Relaxed structures: C2/m Ni3Sn4(100) on Pna21 ZnSiN2(120)

3 cells of Ni3Sn4(100) on 1 of ZnSiN2(120), with [001] along [001]; the film is strained by +0.5% and −3.5% in the plane and +1.5% along its normal. The learned potential PET-MAD placed the film on the substrate, for up to three pairs of terminations. DFT then relaxed up to 6 Å on each side of the interface, with the rest of the substrate held and the rest of the film rigid, and the same atoms of each slab alone.

The slab of Pna21 ZnSiN2(120) alone (56 N, 28 Si and 28 Zn atoms), relaxed in r2SCAN+rVV10:
112
Lattice="5.0186 0 0 0 12.1801 0 0 0 30.72" pbc="T T F"
N 3.226 1.044 6.635
N 2.989 9.903 6.762
N 3.272 4.251 6.986
Zn 4.835 10.136 7.025
N 2.982 7.072 7.115
Zn 4.889 7.108 7.133
Si 4.744 1.057 7.178
Si 4.873 4.071 7.223
Zn 2.453 11.615 7.418
N 0.505 2.55 7.531
Zn 2.483 2.528 7.621
N 0.779 5.401 7.629
Si 2.53 8.623 7.743
Si 2.526 5.588 7.762
N 0.499 11.882 7.844
N 0.771 8.62 7.975
N 3.276 8.717 9.365
N 2.964 5.45 9.478
Si 5.004 8.747 9.539
Zn 4.988 5.671 9.633
Si 5.011 11.761 9.551
N 3.297 11.938 9.613
N 2.979 2.573 9.745
Zn 4.991 2.558 9.682
N 0.497 10.256 10.248
N 0.784 0.885 10.383
Zn 2.518 7.208 10.437
Zn 2.533 10.252 10.416
Si 2.529 1.035 10.456
Si 2.513 4.092 10.466
N 0.488 7.388 10.524
N 0.767 4.111 10.649
N 3.28 4.243 12.018
N 2.985 0.962 12.153
Zn 0 1.159 12.235
Si 5.015 4.251 12.204
Si 5.015 7.296 12.203
Zn 0 10.291 12.229
N 3.28 7.456 12.298
N 2.985 10.27 12.441
N 0.476 5.775 12.916
Zn 2.51 2.705 13.122
Zn 2.51 5.754 13.128
N 0.771 8.589 13.059
N 0.476 2.902 13.204
Si 2.506 8.749 13.155
Si 2.506 11.793 13.153
N 0.771 11.801 13.34
N 3.28 11.934 14.698
N 2.985 8.653 14.834
Si 5.015 2.806 14.883
Zn 0 5.801 14.91
Zn 0 8.85 14.916
Si 5.015 11.942 14.884
N 3.28 2.966 14.979
N 2.985 5.78 15.122
N 0.476 1.286 15.597
N 0.771 4.099 15.74
Zn 2.51 1.264 15.809
Si 2.506 4.26 15.835
Si 2.506 7.304 15.834
Zn 2.51 10.396 15.803
N 0.476 10.593 15.885
N 0.771 7.312 16.02
N 3.28 7.445 17.379
N 2.985 4.164 17.515
Zn 0 1.312 17.59
Zn 0 4.361 17.596
Si 5.015 7.453 17.565
Si 5.015 10.497 17.564
N 3.28 10.657 17.659
N 2.985 1.291 17.803
N 0.476 8.976 18.277
N 0.771 11.79 18.421
Si 2.506 2.814 18.515
Zn 2.51 5.907 18.483
Zn 2.51 8.955 18.489
Si 2.506 11.95 18.516
N 0.476 6.104 18.565
N 0.771 2.822 18.701
N 3.275 2.952 20.07
N 2.994 11.86 20.196
Si 0.002 2.971 20.256
Si 0.022 6.028 20.265
N 3.296 6.179 20.339
Zn 0.024 8.993 20.312
Zn 0.007 12.036 20.286
N 3.006 8.992 20.473
N 0.473 4.489 20.976
Zn 2.483 4.506 21.03
Zn 2.475 1.392 21.091
N 0.794 7.303 21.103
N 0.453 1.617 21.247
Si 2.505 7.485 21.171
Si 2.494 10.5 21.184
N 0.767 10.531 21.363
N 3.282 10.628 22.743
N 3.005 7.366 22.881
Si 0.017 1.481 22.963
Si 0.018 10.624 22.989
N 3.289 1.669 23.08
Zn 4.994 4.535 23.108
N 3.014 4.517 23.194
Zn 4.961 7.633 23.319
Si 2.365 2.996 23.501
Si 2.235 6.01 23.551
Zn 2.386 12.138 23.595
N 0.476 12.176 23.606
N 0.763 2.815 23.741
Zn 2.332 9.109 23.695
N 0.481 9.344 23.967
N 0.715 6.022 24.09

The strained slab of C2/m Ni3Sn4(100) alone (18 Ni and 24 Sn atoms), relaxed in r2SCAN+rVV10:
42
Lattice="5.0186 0 0 0 12.1801 0 0 0 24" pbc="T T F"
Ni 4.589 0.821 6.665
Ni 4.585 4.888 6.665
Ni 4.594 8.949 6.664
Sn 3.333 2.853 7.257
Sn 3.33 6.92 7.257
Sn 3.326 10.973 7.257
Sn 1.306 0.825 8.372
Sn 1.307 4.885 8.369
Sn 1.306 8.945 8.376
Ni 3.828 0.825 9.086
Ni 3.828 4.885 9.085
Ni 3.828 8.945 9.086
Ni 2.375 2.855 9.741
Ni 2.375 6.914 9.742
Ni 2.375 10.975 9.743
Sn 4.911 2.856 10.308
Sn 4.911 6.914 10.309
Sn 4.91 10.976 10.309
Sn 2.699 0.825 11.455
Sn 2.699 4.884 11.454
Sn 2.699 8.944 11.455
Ni 1.353 2.854 12.335
Ni 1.353 6.914 12.335
Ni 1.353 10.974 12.335
Sn 0.036 0.826 13.234
Sn 0.036 4.886 13.234
Sn 0.036 8.946 13.234
Sn 2.796 2.857 14.392
Sn 2.796 6.917 14.392
Sn 2.796 10.977 14.392
Ni 0.306 2.858 14.857
Ni 0.306 6.918 14.857
Ni 0.306 10.978 14.857
Ni 3.872 0.827 15.615
Ni 3.872 4.887 15.615
Ni 3.872 8.947 15.615
Sn 1.409 0.827 16.388
Sn 1.409 4.887 16.388
Sn 1.409 8.947 16.388
Sn 4.252 2.862 17.345
Sn 4.252 6.922 17.345
Sn 4.252 10.982 17.345

The interface (56 N, 18 Ni, 28 Si, 24 Sn and 28 Zn atoms), relaxed in r2SCAN+rVV10:
154
Lattice="5.0186 0 0 0 12.1801 0 0 0 43.2" pbc="T T F"
N 3.226 1.044 6.721
N 2.989 9.903 6.847
N 3.272 4.251 7.072
Zn 4.835 10.136 7.111
N 2.982 7.072 7.201
Zn 4.889 7.108 7.219
Si 4.744 1.057 7.263
Si 4.873 4.071 7.308
Zn 2.453 11.615 7.503
N 0.505 2.55 7.617
Zn 2.483 2.528 7.707
N 0.779 5.401 7.714
Si 2.526 5.588 7.848
Si 2.53 8.623 7.829
N 0.499 11.882 7.93
N 0.771 8.62 8.061
N 3.276 8.717 9.451
N 2.964 5.45 9.564
Si 5.004 8.747 9.624
Si 5.011 11.761 9.637
Zn 4.988 5.671 9.719
N 3.297 11.938 9.699
N 2.979 2.573 9.831
Zn 4.991 2.558 9.768
N 0.497 10.256 10.334
N 0.784 0.885 10.469
Si 2.529 1.035 10.541
Zn 2.518 7.208 10.523
Zn 2.533 10.252 10.501
Si 2.513 4.092 10.551
N 0.488 7.388 10.61
N 0.767 4.111 10.735
N 3.28 4.243 12.103
N 2.985 0.962 12.239
Zn 0 1.159 12.321
Si 5.015 4.251 12.289
Si 5.015 7.296 12.288
Zn 0 10.291 12.315
N 3.28 7.456 12.384
N 2.985 10.27 12.527
N 0.476 5.775 13.002
N 0.771 8.589 13.145
Zn 2.51 2.705 13.208
Zn 2.51 5.754 13.214
Si 2.506 8.749 13.24
Si 2.506 11.793 13.239
N 0.476 2.902 13.29
N 0.771 11.801 13.425
N 3.28 11.934 14.784
N 2.985 8.653 14.92
Si 5.015 2.806 14.969
Zn 0 5.801 14.996
Zn 0 8.85 15.002
Si 5.015 11.942 14.97
N 3.28 2.966 15.065
N 2.985 5.78 15.208
N 0.476 1.286 15.682
N 0.771 4.099 15.826
Zn 2.51 1.264 15.895
Si 2.506 4.26 15.921
Si 2.506 7.304 15.92
Zn 2.51 10.396 15.888
N 0.476 10.593 15.97
N 0.771 7.312 16.106
N 3.28 7.445 17.465
N 2.985 4.164 17.6
Si 5.015 10.497 17.65
Zn 0 1.312 17.676
Zn 0 4.361 17.682
Si 5.015 7.453 17.651
N 3.28 10.657 17.745
N 2.985 1.291 17.888
N 0.476 8.976 18.363
N 0.771 11.79 18.506
Si 2.506 2.814 18.601
Zn 2.51 5.907 18.569
Zn 2.51 8.955 18.575
Si 2.506 11.95 18.602
N 0.476 6.104 18.651
N 0.771 2.822 18.787
N 3.27 2.957 20.157
Si 5.009 2.967 20.325
Si 0.002 6.005 20.345
Zn 0.003 8.976 20.337
N 2.995 11.858 20.276
Zn 5.016 12.061 20.329
N 3.279 6.15 20.454
N 2.999 8.962 20.571
N 0.478 4.476 21.055
N 0.777 7.304 21.188
Zn 2.502 1.409 21.256
N 0.469 1.61 21.302
Zn 2.504 4.459 21.3
Si 2.508 7.452 21.311
Si 2.512 10.495 21.256
N 0.776 10.508 21.361
N 3.301 10.636 22.803
Si 0.032 10.671 22.906
Si 5.016 1.444 22.967
Zn 4.972 4.472 23.048
N 2.996 7.366 23.013
N 3.279 1.629 23.134
Zn 5.004 7.631 23.058
N 2.974 4.461 23.354
N 0.539 12.146 23.632
N 0.75 2.757 23.831
N 0.532 9.369 23.917
Si 2.511 2.912 24.05
N 0.722 6.023 23.953
Si 2.451 6.017 24.027
Zn 2.525 9.119 23.974
Zn 2.514 12.096 23.985
Sn 0.179 10.272 25.811
Sn 0.191 2.38 25.891
Sn 0.139 6.292 25.913
Ni 2.759 2.347 26.3
Ni 2.741 6.362 26.346
Ni 2.737 10.379 26.393
Ni 4.171 0.245 27.141
Ni 4.199 4.314 27.308
Ni 4.155 8.349 27.263
Sn 1.671 0.255 27.457
Sn 1.703 4.338 27.592
Sn 1.664 8.354 27.574
Sn 3.85 2.244 28.861
Sn 3.857 6.338 28.915
Sn 3.874 10.412 28.853
Ni 0.231 0.238 29.637
Ni 0.231 4.289 29.694
Ni 0.224 8.369 29.686
Sn 1.548 2.26 30.565
Sn 1.541 6.33 30.582
Sn 1.556 10.395 30.558
Sn 3.763 0.235 31.717
Sn 3.763 4.296 31.717
Sn 3.763 8.356 31.717
Ni 1.259 0.239 32.237
Ni 1.259 4.299 32.237
Ni 1.259 8.359 32.237
Ni 2.68 2.267 33.037
Ni 2.68 6.327 33.037
Ni 2.68 10.387 33.037
Sn 0.174 2.267 33.598
Sn 0.174 6.327 33.598
Sn 0.174 10.387 33.598
Sn 2.289 0.239 34.788
Sn 2.289 4.299 34.788
Sn 2.289 8.359 34.788
Ni 3.7 2.269 35.515
Ni 3.7 6.329 35.515
Ni 3.7 10.389 35.515
Sn 4.865 0.24 36.48
Sn 4.865 4.3 36.48
Sn 4.865 8.36 36.48

The strained slab of C2/m Ni3Sn4(100) alone (18 Ni and 24 Sn atoms), relaxed in r2SCAN+rVV10:
42
Lattice="5.0186 0 0 0 12.1801 0 0 0 24" pbc="T T F"
Sn 0.17 2.257 6.692
Sn 0.17 6.317 6.693
Sn 0.17 10.377 6.692
Ni 2.726 2.257 7.368
Ni 2.726 6.317 7.369
Ni 2.726 10.377 7.368
Ni 4.171 0.227 8.11
Ni 4.171 4.287 8.11
Ni 4.171 8.347 8.11
Sn 1.661 0.227 8.444
Sn 1.661 4.287 8.444
Sn 1.661 8.347 8.444
Sn 3.914 2.257 9.741
Sn 3.914 6.317 9.741
Sn 3.914 10.377 9.741
Ni 0.244 0.227 10.574
Ni 0.244 4.287 10.574
Ni 0.244 8.347 10.574
Sn 1.578 2.257 11.441
Sn 1.578 6.317 11.441
Sn 1.578 10.377 11.441
Sn 3.787 0.225 12.608
Sn 3.787 4.285 12.608
Sn 3.787 8.345 12.608
Ni 1.283 0.228 13.129
Ni 1.283 4.288 13.129
Ni 1.283 8.348 13.129
Ni 2.704 2.256 13.929
Ni 2.704 6.316 13.929
Ni 2.704 10.376 13.929
Sn 0.198 2.256 14.49
Sn 0.198 6.316 14.49
Sn 0.198 10.376 14.49
Sn 2.313 0.228 15.68
Sn 2.313 4.288 15.68
Sn 2.313 8.348 15.68
Ni 3.724 2.258 16.407
Ni 3.724 6.318 16.407
Ni 3.724 10.378 16.407
Sn 4.889 0.229 17.372
Sn 4.889 4.289 17.372
Sn 4.889 8.349 17.372

The interface (56 N, 18 Ni, 28 Si, 24 Sn and 28 Zn atoms), relaxed in r2SCAN+rVV10:
154
Lattice="5.0186 0 0 0 12.1801 0 0 0 43.2" pbc="T T F"
N 3.226 1.044 6.8
N 2.989 9.903 6.927
N 3.272 4.251 7.151
Zn 4.835 10.136 7.19
Si 4.744 1.057 7.343
N 2.982 7.072 7.28
Zn 4.889 7.108 7.298
Si 4.873 4.071 7.388
Zn 2.453 11.615 7.582
N 0.505 2.55 7.696
Zn 2.483 2.528 7.786
N 0.779 5.401 7.794
Si 2.526 5.588 7.927
Si 2.53 8.623 7.908
N 0.499 11.882 8.009
N 0.771 8.62 8.14
N 3.276 8.717 9.53
N 2.964 5.45 9.643
Si 5.004 8.747 9.704
Si 5.011 11.761 9.716
Zn 4.991 2.558 9.848
Zn 4.988 5.671 9.798
N 3.297 11.938 9.778
N 2.979 2.573 9.91
N 0.497 10.256 10.413
N 0.784 0.885 10.548
Si 2.529 1.035 10.621
Si 2.513 4.092 10.63
Zn 2.518 7.208 10.602
Zn 2.533 10.252 10.581
N 0.488 7.388 10.689
N 0.767 4.111 10.814
N 3.28 4.243 12.183
N 2.985 0.962 12.318
Zn 0 1.159 12.4
Si 5.015 4.251 12.369
Si 5.015 7.296 12.368
Zn 0 10.291 12.394
N 3.28 7.456 12.463
N 2.985 10.27 12.606
N 0.476 5.775 13.081
N 0.771 8.589 13.224
Zn 2.51 2.705 13.287
Zn 2.51 5.754 13.293
Si 2.506 8.749 13.32
Si 2.506 11.793 13.319
N 0.476 2.902 13.369
N 0.771 11.801 13.505
N 3.28 11.934 14.863
Si 5.015 2.806 15.048
N 2.985 8.653 14.999
Si 5.015 11.942 15.049
N 3.28 2.966 15.144
Zn 0 5.801 15.075
Zn 0 8.85 15.081
N 2.985 5.78 15.287
N 0.476 1.286 15.761
N 0.771 4.099 15.905
Zn 2.51 1.264 15.974
Si 2.506 4.26 16
Si 2.506 7.304 15.999
Zn 2.51 10.396 15.968
N 0.476 10.593 16.05
N 0.771 7.312 16.185
N 3.28 7.445 17.544
N 2.985 4.164 17.68
Si 5.015 7.453 17.73
Si 5.015 10.497 17.729
Zn 0 1.312 17.756
Zn 0 4.361 17.762
N 3.28 10.657 17.824
N 2.985 1.291 17.968
N 0.476 8.976 18.442
Zn 2.51 5.907 18.648
N 0.771 11.79 18.585
Si 2.506 2.814 18.68
N 0.476 6.104 18.73
Zn 2.51 8.955 18.654
Si 2.506 11.95 18.681
N 0.771 2.822 18.866
N 3.277 2.959 20.235
Si 5.016 2.96 20.397
Si 5.011 6.008 20.407
Zn 5.007 9.001 20.444
N 2.981 11.862 20.363
Zn 5.009 12.057 20.426
N 3.272 6.159 20.515
N 2.969 8.979 20.651
N 0.494 4.481 21.091
N 0.752 7.302 21.264
Si 2.489 10.511 21.349
Zn 2.525 1.429 21.372
N 0.48 1.603 21.38
Zn 2.526 4.467 21.395
Si 2.486 7.454 21.364
N 0.754 10.538 21.537
N 3.257 10.638 22.902
Zn 0.048 4.437 23.036
Si 0.046 1.558 23.063
N 2.947 7.374 23.055
Zn 4.977 7.493 23.145
Si 4.989 10.649 23.082
N 3.316 1.667 23.243
N 3.035 4.53 23.429
N 0.485 0.012 23.804
N 0.85 2.803 23.891
Zn 2.415 9.104 23.986
N 0.458 9.28 24.009
Si 2.439 6.069 24.125
Zn 2.484 12.088 24.081
Si 2.544 2.976 24.172
N 0.72 5.957 24.164
Sn 4.581 0.657 25.8
Sn 4.664 5.041 25.766
Sn 4.534 9.007 25.87
Ni 3.285 2.873 26.422
Ni 3.12 6.886 26.386
Ni 3.143 10.969 26.588
Sn 1.884 0.862 27.412
Sn 1.931 4.827 27.448
Sn 1.829 8.918 27.49
Sn 4.653 6.867 28.529
Sn 4.697 2.849 28.573
Sn 4.674 10.971 28.605
Ni 2.189 2.83 29.067
Ni 2.156 6.896 29.052
Ni 2.165 10.964 29.074
Ni 0.756 0.814 29.943
Ni 0.76 4.864 29.947
Ni 0.732 8.911 29.954
Sn 3.257 0.812 30.45
Sn 3.262 4.875 30.444
Sn 3.247 8.916 30.448
Sn 1.062 2.834 31.622
Sn 1.062 6.894 31.622
Sn 1.062 10.954 31.622
Ni 4.743 0.804 32.463
Ni 4.743 4.864 32.463
Ni 4.743 8.924 32.463
Sn 3.414 2.834 33.339
Sn 3.414 6.894 33.339
Sn 3.414 10.955 33.339
Sn 1.089 0.806 34.635
Sn 1.089 4.866 34.635
Sn 1.089 8.926 34.635
Ni 3.615 0.804 34.941
Ni 3.615 4.864 34.941
Ni 3.615 8.924 34.941
Ni 2.176 2.836 35.657
Ni 2.176 6.896 35.657
Ni 2.176 10.956 35.657
Sn 4.629 2.836 36.435
Sn 4.629 6.896 36.435
Sn 4.629 10.956 36.435

The strained slab of C2/m Ni3Sn4(100) alone (18 Ni and 24 Sn atoms), relaxed in r2SCAN+rVV10:
42
Lattice="5.0186 0 0 0 12.1801 0 0 0 24" pbc="T T F"
Sn 4.312 0.811 6.588
Sn 4.312 4.871 6.588
Sn 4.312 8.931 6.588
Ni 3.157 2.841 7.572
Ni 3.157 6.901 7.572
Ni 3.157 10.961 7.572
Sn 1.707 0.811 8.332
Sn 1.707 4.871 8.332
Sn 1.707 8.931 8.332
Sn 4.642 2.841 9.519
Sn 4.642 6.901 9.519
Sn 4.642 10.961 9.519
Ni 2.12 2.841 10.029
Ni 2.12 6.901 10.029
Ni 2.12 10.961 10.029
Ni 0.716 0.811 10.896
Ni 0.716 4.871 10.896
Ni 0.716 8.931 10.896
Sn 3.212 0.811 11.362
Sn 3.212 4.871 11.362
Sn 3.212 8.931 11.362
Sn 1.015 2.841 12.559
Sn 1.015 6.901 12.559
Sn 1.015 10.961 12.559
Ni 4.696 0.811 13.4
Ni 4.696 4.871 13.4
Ni 4.696 8.931 13.4
Sn 3.366 2.841 14.276
Sn 3.366 6.901 14.276
Sn 3.366 10.962 14.276
Sn 1.041 0.813 15.572
Sn 1.041 4.873 15.572
Sn 1.041 8.933 15.572
Ni 3.567 0.811 15.878
Ni 3.567 4.871 15.878
Ni 3.567 8.931 15.878
Ni 2.129 2.843 16.594
Ni 2.129 6.903 16.594
Ni 2.129 10.963 16.594
Sn 4.581 2.843 17.372
Sn 4.581 6.903 17.372
Sn 4.581 10.963 17.372
